Relaxed structures from a DFT study of Bi on As's site at the antiphase boundary on (110) in AlAs (F-43m)

They can include metastable forms and reference structures, such as a clean host or a free molecule. Learned potentials proposed many of the starting structures, and made any amorphous part.

A guest at one site (Al108As107Bi), relaxed in r2SCAN:
216
Lattice="0 11.3577 0 -12.0466 0 0 0 0 36.3408" pbc="T T T"
Al -10.039 3.055 0.9
Al -6.024 3.055 0.902
Al -2.008 3.055 0.902
As -8.031 4.472 0.887
As -4.016 4.471 0.887
As 0 4.472 0.887
Al -10.039 8.733 0.902
Al -6.023 8.733 0.902
Al -2.008 8.733 0.902
As -8.031 10.15 0.886
As -4.016 10.151 0.887
As 0 10.15 0.886
Al -8.031 0.217 2.881
Al -4.016 0.218 2.882
Al 0 0.217 2.881
As -10.039 1.633 2.914
As -6.024 1.634 2.919
As -2.008 1.634 2.919
Al -8.031 5.896 2.883
Al -4.016 5.895 2.883
Al -0.001 5.896 2.883
As -10.039 7.312 2.919
As -6.023 7.312 2.918
As -2.009 7.312 2.918
Al -10.039 3.077 4.913
Al -6.024 3.076 4.921
Al -2.007 3.076 4.921
As -8.031 4.481 4.873
As -4.016 4.479 4.873
As 0 4.481 4.873
Al -10.039 8.755 4.92
Al -6.022 8.755 4.919
Al -2.009 8.755 4.919
As -8.031 10.158 4.87
As -4.016 10.16 4.872
As -0.001 10.158 4.87
As -10.039 1.539 6.865
As -6.025 1.54 6.881
As -2.007 1.54 6.881
As -10.039 7.223 6.882
As -6.022 7.221 6.879
As -2.009 7.221 6.879
Al -8.032 0.081 6.97
Al -4.016 0.082 6.974
Al 0.001 0.081 6.97
Al -8.031 5.764 6.973
Al -4.016 5.761 6.973
Al 0 5.764 6.973
Al -4.016 4.168 8.949
As -10.039 2.713 9.022
As -6.026 2.716 9.042
As -2.005 2.716 9.042
Al -8.032 4.176 8.951
Al 0.001 4.176 8.951
As -10.039 8.392 9.047
As -6.022 8.391 9.043
As -2.009 8.391 9.043
Al -8.03 9.851 8.951
Al -4.016 9.853 8.954
Al -0.001 9.851 8.951
Al -10.039 1.18 10.97
Al -6.028 1.186 11.005
Al -2.004 1.186 11.005
Al -10.039 6.855 11.007
Al -6.017 6.85 10.998
Al -2.015 6.85 10.998
As -4.016 11.15 11.047
As -4.016 5.44 11.052
As -8.03 5.453 11.055
As -0.002 5.453 11.055
As -8.031 11.133 11.052
As 0 11.133 11.052
As -10.039 2.626 12.959
As -6.023 2.624 13.016
As -2.009 2.624 13.016
As -10.039 8.3 13.008
As -6 8.304 12.988
As -2.031 8.304 12.987
Al -8.014 9.695 13.029
Al -4.016 9.741 13.037
Al -0.017 9.695 13.029
Al -8.026 4.041 13.051
Al -4.016 4.043 13.057
Al -0.005 4.041 13.051
Al -10.039 1.093 14.88
Al -6.025 1.206 15.034
Al -2.007 1.206 15.034
As -8.006 5.507 15.024
As -0.025 5.507 15.024
Al -10.039 6.893 15.038
Al -6.004 6.913 15.019
Al -2.028 6.913 15.019
As -8.004 11.1 15.027
As -0.028 11.1 15.027
As -4.016 5.468 15.055
As -4.016 11.147 15.052
Bi -10.039 2.619 17.06
As -5.994 2.618 17.06
As -2.037 2.618 17.06
Al -4.016 4.045 17.06
Al -7.886 4.162 17.06
Al -0.145 4.162 17.06
As -10.039 8.302 17.06
As -6.017 8.306 17.06
As -2.015 8.306 17.06
Al -8.031 9.718 17.06
Al -4.016 9.734 17.06
Al -0.001 9.718 17.06
Al -6.025 1.206 19.086
Al -2.007 1.206 19.086
As -8.006 5.507 19.095
As -4.016 5.468 19.064
As -0.025 5.507 19.096
Al -10.039 6.893 19.082
Al -6.004 6.913 19.1
Al -2.028 6.913 19.1
As -8.003 11.1 19.093
As -4.016 11.147 19.068
As -0.028 11.1 19.093
Al -10.039 1.093 19.24
As -6.023 2.624 21.104
As -2.009 2.624 21.104
Al -8.026 4.041 21.069
Al -4.016 4.043 21.063
Al -0.005 4.041 21.069
As -10.039 8.3 21.112
As -6 8.304 21.132
As -2.031 8.304 21.132
Al -8.014 9.695 21.091
Al -4.016 9.741 21.082
Al -0.017 9.695 21.091
As -10.039 2.626 21.16
Al -10.039 1.18 23.149
Al -6.028 1.186 23.114
Al -2.004 1.186 23.114
As -4.016 5.44 23.068
As -8.03 5.453 23.065
As -0.002 5.453 23.065
Al -10.039 6.855 23.113
Al -6.017 6.85 23.122
Al -2.015 6.85 23.122
As -8.031 11.133 23.068
As -4.016 11.149 23.073
As 0 11.133 23.068
As -10.039 2.714 25.098
As -6.026 2.716 25.078
As -2.005 2.716 25.078
As -10.039 8.392 25.073
As -6.022 8.391 25.077
As -2.009 8.391 25.077
Al -8.032 4.176 25.169
Al -4.016 4.168 25.171
Al 0 4.176 25.169
Al -8.03 9.851 25.169
Al -4.016 9.853 25.166
Al -0.001 9.851 25.169
Al -8.032 0.081 27.15
Al -4.016 0.083 27.146
Al 0.001 0.081 27.15
Al -8.031 5.764 27.147
Al -4.016 5.761 27.147
Al 0 5.764 27.147
As -6.025 1.54 27.239
As -2.007 1.54 27.239
As -10.039 7.223 27.238
As -6.022 7.221 27.241
As -2.009 7.222 27.241
As -10.039 1.539 27.255
Al -10.039 3.077 29.207
Al -6.024 3.076 29.198
Al -2.007 3.076 29.198
As -8.031 4.481 29.247
As -4.016 4.479 29.247
As 0 4.481 29.247
Al -10.039 8.755 29.199
Al -6.022 8.755 29.201
Al -2.009 8.755 29.201
As -8.031 10.158 29.25
As -4.016 10.16 29.248
As -0.001 10.158 29.25
Al -8.031 0.217 31.238
Al -4.016 0.218 31.237
Al 0 0.217 31.238
As -10.039 1.633 31.206
As -6.024 1.634 31.201
As -2.008 1.634 31.201
Al -8.031 5.896 31.237
Al -4.016 5.895 31.237
Al -0.001 5.896 31.237
As -10.039 7.312 31.201
As -6.023 7.312 31.202
As -2.009 7.312 31.202
Al -10.039 3.055 33.22
Al -6.024 3.055 33.218
Al -2.008 3.055 33.218
As -8.031 4.472 33.233
As -4.016 4.471 33.233
As 0 4.472 33.233
Al -10.039 8.733 33.218
Al -6.023 8.733 33.218
Al -2.008 8.733 33.218
As -8.031 10.15 33.233
As -4.016 10.151 33.233
As 0 10.15 33.233
Al -8.031 0.214 35.23
Al -4.016 0.215 35.23
Al 0 0.214 35.23
As -10.039 1.634 35.23
As -6.024 1.634 35.23
As -2.008 1.634 35.23
Al -8.031 5.894 35.23
Al -4.016 5.893 35.23
Al 0 5.894 35.23
As -10.039 7.313 35.23
As -6.023 7.313 35.23
As -2.008 7.313 35.23
